Relaxed structures from a DFT study of these cases:
- interstitial V in CoSi2 (Fm-3m)
- V on Co's site in CoSi2 (Fm-3m)
- V on Si's site in CoSi2 (Fm-3m)

They can include metastable forms and reference structures, such as a clean host or a free molecule. Learned potentials proposed many of the starting structures, and made any amorphous part.

A periodic cell (Co64Si128V), relaxed in r2SCAN:
193
Lattice="0 10.632 10.632 10.632 0 10.632 10.632 10.632 0" pbc="T T T"
Co 2.658 2.658 0.038
Co 7.974 7.974 -0.001
Si 1.248 1.248 1.248
Si 4.068 4.068 1.248
Si 6.653 6.653 1.331
Si 9.295 9.295 1.331
Co 2.658 0.038 2.658
Co 0.038 2.658 2.658
V 2.658 2.658 2.658
Co 5.278 2.658 2.658
Co 2.658 5.278 2.658
Co 7.973 5.313 2.658
Co 5.313 7.973 2.658
Co 10.635 7.974 2.658
Co 7.974 10.635 2.658
Si 6.66 3.983 3.983
Si 9.303 6.645 3.986
Si 3.983 6.66 3.983
Si 6.653 6.653 3.985
Si 6.645 9.303 3.986
Si 9.295 9.295 3.985
Si 11.965 9.288 3.983
Si 9.288 11.965 3.983
Si 4.068 1.248 4.068
Si 1.248 4.068 4.068
Si 4.068 4.068 4.068
Si 11.88 11.88 4.068
Co 2.658 2.658 5.278
Co 7.973 2.658 5.313
Co 5.333 5.333 5.333
Co 10.63 5.318 5.318
Co 2.658 7.973 5.313
Co 7.974 7.974 5.317
Co 13.29 7.974 5.313
Co 5.318 10.63 5.318
Co 10.615 10.615 5.333
Co 7.974 13.29 5.313
Si 9.303 3.986 6.645
Si 9.303 6.645 6.645
Si 11.962 6.645 6.645
Si 3.986 9.303 6.645
Si 6.645 9.303 6.645
Si 6.645 11.962 6.645
Si 6.653 1.331 6.653
Si 3.983 3.983 6.66
Si 6.653 3.985 6.653
Si 1.331 6.653 6.653
Si 3.985 6.653 6.653
Si 6.654 6.654 6.654
Si 9.294 9.294 6.654
Si 11.962 9.295 6.653
Si 14.617 9.295 6.653
Si 9.295 11.962 6.653
Si 11.965 11.965 6.66
Si 14.615 11.965 6.66
Si 9.295 14.617 6.653
Si 11.965 14.615 6.66
Co 7.974 -0.001 7.974
Co 5.313 2.658 7.973
Co 10.635 2.658 7.974
Co 2.658 5.313 7.973
Co 7.974 5.317 7.974
Co 13.29 5.313 7.974
Co -0.001 7.974 7.974
Co 5.317 7.974 7.974
Co 10.631 7.974 7.974
Co 15.949 7.974 7.974
Co 2.658 10.635 7.974
Co 7.974 10.631 7.974
Co 13.29 10.635 7.973
Co 5.313 13.29 7.974
Co 10.635 13.29 7.973
Co 7.974 15.949 7.974
Si 9.295 1.331 9.295
Si 6.645 3.986 9.303
Si 9.295 3.985 9.295
Si 11.965 3.983 9.288
Si 3.986 6.645 9.303
Si 6.645 6.645 9.303
Si 9.294 6.654 9.294
Si 11.962 6.653 9.295
Si 14.617 6.653 9.295
Si 1.331 9.295 9.295
Si 3.985 9.295 9.295
Si 6.654 9.294 9.294
Si 9.303 9.303 9.303
Si 11.962 9.303 9.303
Si 14.618 9.303 9.303
Si 17.277 9.303 9.303
Si 3.983 11.965 9.288
Si 6.653 11.962 9.295
Si 9.303 11.962 9.303
Si 11.961 11.961 9.308
Si 14.619 11.961 9.308
Si 17.277 11.962 9.303
Si 6.653 14.617 9.295
Si 9.303 14.618 9.303
Si 11.961 14.619 9.308
Si 14.619 14.619 9.308
Si 9.303 17.277 9.303
Si 11.962 17.277 9.303
Co 7.974 2.658 10.635
Co 5.318 5.318 10.63
Co 10.615 5.333 10.615
Co 2.658 7.974 10.635
Co 7.974 7.974 10.631
Co 13.29 7.973 10.635
Co 5.333 10.615 10.615
Co 10.63 10.63 10.63
Co 15.95 10.63 10.63
Co 7.973 13.29 10.635
Co 13.29 13.29 10.634
Co 10.63 15.95 10.63
Si 11.88 4.068 11.88
Si 4.068 11.88 11.88
Si 9.288 3.983 11.965
Si 6.645 6.645 11.962
Si 9.295 6.653 11.962
Si 11.965 6.66 11.965
Si 14.615 6.66 11.965
Si 3.983 9.288 11.965
Si 6.653 9.295 11.962
Si 9.303 9.303 11.962
Si 11.961 9.308 11.961
Si 14.619 9.308 11.961
Si 17.277 9.303 11.962
Si 6.66 11.965 11.965
Si 9.308 11.961 11.961
Si 11.961 11.961 11.961
Si 14.619 11.961 11.961
Si 17.272 11.961 11.961
Si 19.919 11.965 11.965
Si 6.66 14.615 11.965
Si 9.308 14.619 11.961
Si 11.961 14.619 11.961
Si 14.619 14.619 11.961
Si 17.272 14.619 11.961
Si 9.303 17.277 11.962
Si 11.961 17.272 11.961
Si 14.619 17.272 11.961
Si 11.965 19.919 11.965
Co 7.974 5.313 13.29
Co 5.313 7.974 13.29
Co 10.635 7.973 13.29
Co 7.973 10.635 13.29
Co 13.29 10.634 13.29
Co 10.634 13.29 13.29
Co 15.946 13.29 13.29
Co 13.29 15.946 13.29
Si 9.295 6.653 14.617
Si 11.965 6.66 14.615
Si 6.653 9.295 14.617
Si 9.303 9.303 14.618
Si 11.961 9.308 14.619
Si 14.619 9.308 14.619
Si 6.66 11.965 14.615
Si 9.308 11.961 14.619
Si 11.961 11.961 14.619
Si 14.619 11.961 14.619
Si 17.272 11.961 14.619
Si 9.308 14.619 14.619
Si 11.961 14.619 14.619
Si 14.619 14.619 14.619
Si 17.272 14.619 14.619
Si 19.919 14.615 14.615
Si 11.961 17.272 14.619
Si 14.619 17.272 14.619
Si 17.277 17.277 14.618
Si 14.615 19.919 14.615
Co 7.974 7.974 15.949
Co 10.63 10.63 15.95
Co 13.29 13.29 15.946
Co 15.95 15.95 15.95
Co 21.247 15.964 15.964
Co 15.964 21.247 15.964
Si 9.303 9.303 17.277
Si 11.962 9.303 17.277
Si 9.303 11.962 17.277
Si 11.961 11.961 17.272
Si 14.619 11.961 17.272
Si 11.961 14.619 17.272
Si 14.619 14.619 17.272
Si 17.277 14.618 17.277
Si 14.618 17.277 17.277
Si 17.277 17.277 17.277
Si 19.926 17.285 17.285
Si 17.285 19.926 17.285
Si 11.965 11.965 19.919
Si 14.615 14.615 19.919
Si 17.285 17.285 19.926
Si 19.926 19.926 19.926
Co 15.964 15.964 21.247
Co 21.247 21.247 21.247

A periodic cell (Co63Si128V), relaxed in r2SCAN:
192
Lattice="0 10.632 10.632 10.632 0 10.632 10.632 10.632 0" pbc="T T T"
V 0.303 0.303 0.303
Si 3.993 3.993 1.316
Si 6.656 6.656 1.315
Si 9.308 9.308 1.354
Si 1.658 1.658 1.658
Co 10.619 7.935 2.691
Co 7.935 10.619 2.691
Si 3.993 1.316 3.993
Si 1.316 3.993 3.993
Si 3.981 3.981 3.981
Si 6.645 3.983 3.983
Si 3.983 6.645 3.983
Si 6.634 6.634 3.981
Si 9.281 6.627 4.002
Si 6.627 9.281 4.002
Si 9.286 9.286 4
Si 11.956 9.283 4.015
Si 9.283 11.956 4.015
Si 11.946 11.946 4.071
Co 5.307 5.307 5.307
Co 7.96 7.96 5.322
Co 13.297 7.976 5.323
Co 10.619 10.619 5.32
Co 7.976 13.297 5.323
Co 13.285 13.285 5.317
Si 3.983 3.983 6.645
Si 6.634 3.981 6.634
Si 9.281 4.002 6.627
Si 3.981 6.634 6.634
Si 6.634 6.634 6.634
Si 9.305 6.646 6.646
Si 11.963 6.647 6.647
Si 4.002 9.281 6.627
Si 6.646 9.305 6.646
Si 9.292 9.292 6.648
Si 6.647 11.963 6.647
Si 14.618 11.959 6.646
Si 11.959 14.618 6.646
Si 6.656 1.315 6.656
Si 1.315 6.656 6.656
Si 11.961 9.299 6.652
Si 14.625 9.304 6.652
Si 9.299 11.961 6.652
Si 11.957 11.957 6.663
Si 9.304 14.625 6.652
Co 10.619 2.691 7.935
Co 2.691 10.619 7.935
Co 7.96 5.322 7.96
Co 13.297 5.323 7.976
Co 5.322 7.96 7.96
Co 10.63 7.975 7.975
Co 15.958 7.981 7.981
Co 7.975 10.63 7.975
Co 13.289 10.63 7.974
Co 5.323 13.297 7.976
Co 10.63 13.289 7.974
Co 15.947 13.281 7.97
Co 13.281 15.947 7.97
Co 7.981 15.958 7.981
Si 9.308 1.354 9.308
Si 6.627 4.002 9.281
Si 9.286 4 9.286
Si 11.956 4.015 9.283
Si 4.002 6.627 9.281
Si 6.646 6.646 9.305
Si 9.292 6.648 9.292
Si 11.961 6.652 9.299
Si 14.625 6.652 9.304
Si 1.354 9.308 9.308
Si 4 9.286 9.286
Si 6.648 9.292 9.292
Si 9.303 9.303 9.303
Si 11.96 9.304 9.304
Si 14.617 9.302 9.302
Si 17.282 9.311 9.311
Si 4.015 11.956 9.283
Si 6.652 11.961 9.299
Si 9.304 11.96 9.304
Si 11.96 11.96 9.305
Si 14.614 11.96 9.301
Si 17.268 11.959 9.303
Si 6.652 14.625 9.304
Si 9.302 14.617 9.302
Si 11.96 14.614 9.301
Si 14.616 14.616 9.297
Si 9.311 17.282 9.311
Si 11.959 17.268 9.303
Co 7.935 2.691 10.619
Co 10.619 5.32 10.619
Co 2.691 7.935 10.619
Co 7.975 7.975 10.63
Co 13.289 7.974 10.63
Co 5.32 10.619 10.619
Co 10.63 10.63 10.63
Co 15.936 10.63 10.63
Co 7.974 13.289 10.63
Co 13.291 13.291 10.632
Co 10.63 15.936 10.63
Co 15.946 15.946 10.631
Si 11.946 4.071 11.946
Si 4.071 11.946 11.946
Si 9.283 4.015 11.956
Si 6.647 6.647 11.963
Si 14.618 6.646 11.959
Si 9.299 6.652 11.961
Si 11.957 6.663 11.957
Si 4.015 9.283 11.956
Si 6.652 9.299 11.961
Si 9.304 9.304 11.96
Si 11.96 9.305 11.96
Si 14.614 9.301 11.96
Si 17.268 9.303 11.959
Si 6.663 11.957 11.957
Si 9.305 11.96 11.96
Si 11.961 11.961 11.961
Si 14.612 11.964 11.964
Si 17.237 11.962 11.962
Si 19.742 12.026 12.026
Si 6.646 14.618 11.959
Si 9.301 14.614 11.96
Si 11.964 14.612 11.964
Si 14.617 14.617 11.962
Si 17.262 14.636 11.974
Si 11.962 17.237 11.962
Si 9.303 17.268 11.959
Si 14.636 17.262 11.974
Si 12.026 19.742 12.026
Co 7.976 5.323 13.297
Co 13.285 5.317 13.285
Co 5.323 7.976 13.297
Co 10.63 7.974 13.289
Co 15.947 7.97 13.281
Co 7.974 10.63 13.289
Co 13.291 10.632 13.291
Co 5.317 13.285 13.285
Co 10.632 13.291 13.291
Co 15.947 13.296 13.296
Co 21.244 13.261 13.261
Co 7.97 15.947 13.281
Co 13.296 15.947 13.296
Co 13.261 21.244 13.261
Si 11.959 6.646 14.618
Si 9.304 6.652 14.625
Si 6.652 9.304 14.625
Si 9.302 9.302 14.617
Si 11.96 9.301 14.614
Si 14.616 9.297 14.616
Si 6.646 11.959 14.618
Si 9.301 11.96 14.614
Si 11.964 11.964 14.612
Si 14.617 11.962 14.617
Si 17.262 11.974 14.636
Si 9.297 14.616 14.616
Si 11.962 14.617 14.617
Si 14.626 14.626 14.626
Si 17.277 14.627 14.627
Si 19.934 14.622 14.622
Si 11.974 17.262 14.636
Si 14.627 17.277 14.627
Si 17.284 17.284 14.627
Si 14.622 19.934 14.622
Co 13.281 7.97 15.947
Co 10.63 10.63 15.936
Co 15.946 10.631 15.946
Co 7.97 13.281 15.947
Co 13.296 13.296 15.947
Co 10.631 15.946 15.946
Co 7.981 7.981 15.958
Co 15.957 15.957 15.957
Co 21.262 15.95 15.95
Co 15.95 21.262 15.95
Si 11.962 11.962 17.237
Si 9.311 9.311 17.282
Si 11.959 9.303 17.268
Si 9.303 11.959 17.268
Si 14.636 11.974 17.262
Si 11.974 14.636 17.262
Si 14.627 14.627 17.277
Si 17.284 14.627 17.284
Si 14.627 17.284 17.284
Si 17.285 17.285 17.285
Si 19.948 17.293 17.293
Si 17.293 19.948 17.293
Co 21.261 18.644 18.644
Co 18.644 21.261 18.644
Si 12.026 12.026 19.742
Si 14.622 14.622 19.934
Si 17.293 17.293 19.948
Si 20.042 20.042 20.042
Co 13.261 13.261 21.244
Co 15.95 15.95 21.262
Co 18.644 18.644 21.261

A periodic cell (Co64Si127V), relaxed in r2SCAN:
192
Lattice="0 10.632 10.632 10.632 0 10.632 10.632 10.632 0" pbc="T T T"
Co 0.005 0.005 0.005
Co 2.653 2.653 0.005
Co 5.32 5.32 0
Co 7.97 7.97 0
V 1.329 1.329 1.329
Si 3.988 3.988 1.326
Si 6.645 6.645 1.331
Si 9.301 9.301 1.326
Co 2.653 0.005 2.653
Co 0.005 2.653 2.653
Co 5.322 2.66 2.66
Co 2.66 5.322 2.66
Co 7.975 5.315 2.659
Co 5.315 7.975 2.659
Co 10.63 7.968 2.66
Co 7.968 10.63 2.66
Si 3.988 1.326 3.988
Si 1.326 3.988 3.988
Si 3.984 3.984 3.984
Si 6.647 3.989 3.989
Si 3.989 6.647 3.989
Si 6.645 6.645 3.984
Si 9.301 6.643 3.989
Si 6.643 9.301 3.989
Si 9.306 9.306 3.984
Si 11.963 9.301 3.988
Si 9.301 11.963 3.988
Si 11.961 11.961 3.999
Co 5.32 0 5.32
Co 2.66 2.66 5.322
Co 7.975 2.659 5.315
Co 0 5.32 5.32
Co 5.316 5.316 5.316
Co 10.631 5.315 5.315
Co 2.659 7.975 5.315
Co 7.973 7.973 5.316
Co 13.289 7.97 5.32
Co 5.315 10.631 5.315
Co 10.63 10.63 5.322
Co 7.97 13.289 5.32
Si 6.645 1.331 6.645
Si 3.989 3.989 6.647
Si 6.645 3.984 6.645
Si 9.301 3.989 6.643
Si 1.331 6.645 6.645
Si 3.984 6.645 6.645
Si 6.645 6.645 6.645
Si 9.306 6.645 6.645
Si 11.958 6.645 6.645
Si 3.989 9.301 6.643
Si 6.645 9.306 6.645
Si 9.301 9.301 6.647
Si 11.96 9.301 6.648
Si 14.618 9.304 6.644
Si 6.645 11.958 6.645
Si 9.301 11.96 6.648
Si 11.961 11.961 6.646
Si 14.621 11.962 6.648
Si 9.304 14.618 6.644
Si 11.962 14.621 6.648
Co 7.97 0 7.97
Co 5.315 2.659 7.975
Co 10.63 2.66 7.968
Co 2.659 5.315 7.975
Co 7.973 5.316 7.973
Co 13.289 5.32 7.97
Co 0 7.97 7.97
Co 5.316 7.973 7.973
Co 10.631 7.975 7.975
Co 15.947 7.975 7.975
Co 2.66 10.63 7.968
Co 7.975 10.631 7.975
Co 13.29 10.632 7.973
Co 5.32 13.289 7.97
Co 10.632 13.29 7.973
Co 7.975 15.947 7.975
Si 9.301 1.326 9.301
Si 6.643 3.989 9.301
Si 9.306 3.984 9.306
Si 11.963 3.988 9.301
Si 3.989 6.643 9.301
Si 6.645 6.645 9.306
Si 9.301 6.647 9.301
Si 11.96 6.648 9.301
Si 14.618 6.644 9.304
Si 1.326 9.301 9.301
Si 3.984 9.306 9.306
Si 6.647 9.301 9.301
Si 9.303 9.303 9.303
Si 11.962 9.303 9.303
Si 14.618 9.304 9.304
Si 17.278 9.304 9.304
Si 3.988 11.963 9.301
Si 6.648 11.96 9.301
Si 9.303 11.962 9.303
Si 11.961 11.961 9.303
Si 14.619 11.96 9.303
Si 17.274 11.962 9.301
Si 6.644 14.618 9.304
Si 9.304 14.618 9.304
Si 11.96 14.619 9.303
Si 14.619 14.619 9.303
Si 9.304 17.278 9.304
Si 11.962 17.274 9.301
Co 7.968 2.66 10.63
Co 5.315 5.315 10.631
Co 10.63 5.322 10.63
Co 2.66 7.968 10.63
Co 7.975 7.975 10.631
Co 13.29 7.973 10.632
Co 5.322 10.63 10.63
Co 10.633 10.633 10.633
Co 15.949 10.632 10.632
Co 7.973 13.29 10.632
Co 13.289 13.289 10.633
Co 10.632 15.949 10.632
Si 9.301 3.988 11.963
Si 11.961 3.999 11.961
Si 6.645 6.645 11.958
Si 9.301 6.648 11.96
Si 11.961 6.646 11.961
Si 14.621 6.648 11.962
Si 3.988 9.301 11.963
Si 6.648 9.301 11.96
Si 9.303 9.303 11.962
Si 11.961 9.303 11.961
Si 14.619 9.303 11.96
Si 17.274 9.301 11.962
Si 3.999 11.961 11.961
Si 6.646 11.961 11.961
Si 9.303 11.961 11.961
Si 11.961 11.961 11.961
Si 14.619 11.961 11.961
Si 17.276 11.961 11.961
Si 19.923 11.961 11.961
Si 6.648 14.621 11.962
Si 9.303 14.619 11.96
Si 11.961 14.619 11.961
Si 14.619 14.619 11.962
Si 17.274 14.621 11.96
Si 9.301 17.274 11.962
Si 11.961 17.276 11.961
Si 14.621 17.274 11.96
Si 11.961 19.923 11.961
Co 7.97 5.32 13.289
Co 5.32 7.97 13.289
Co 10.632 7.973 13.29
Co 7.973 10.632 13.29
Co 13.289 10.633 13.289
Co 10.633 13.289 13.289
Co 15.949 13.29 13.29
Co 13.29 15.949 13.29
Si 9.304 6.644 14.618
Si 11.962 6.648 14.621
Si 6.644 9.304 14.618
Si 9.304 9.304 14.618
Si 11.96 9.303 14.619
Si 14.619 9.303 14.619
Si 6.648 11.962 14.621
Si 9.303 11.96 14.619
Si 11.961 11.961 14.619
Si 14.619 11.962 14.619
Si 17.274 11.96 14.621
Si 9.303 14.619 14.619
Si 11.962 14.619 14.619
Si 14.618 14.618 14.618
Si 17.278 14.618 14.618
Si 19.929 14.625 14.625
Si 11.96 17.274 14.621
Si 14.618 17.278 14.618
Si 17.277 17.277 14.624
Si 14.625 19.929 14.625
Co 7.975 7.975 15.947
Co 10.632 10.632 15.949
Co 13.29 13.29 15.949
Co 15.947 15.947 15.947
Si 9.304 9.304 17.278
Si 11.962 9.301 17.274
Si 9.301 11.962 17.274
Si 11.961 11.961 17.276
Si 14.621 11.96 17.274
Si 11.96 14.621 17.274
Si 14.618 14.618 17.278
Si 17.277 14.624 17.277
Si 14.624 17.277 17.277
Si 17.277 17.277 17.277
Si 19.93 17.277 17.277
Si 17.277 19.93 17.277
Si 11.961 11.961 19.923
Si 14.625 14.625 19.929
Si 17.277 17.277 19.93
Si 19.929 19.929 19.929
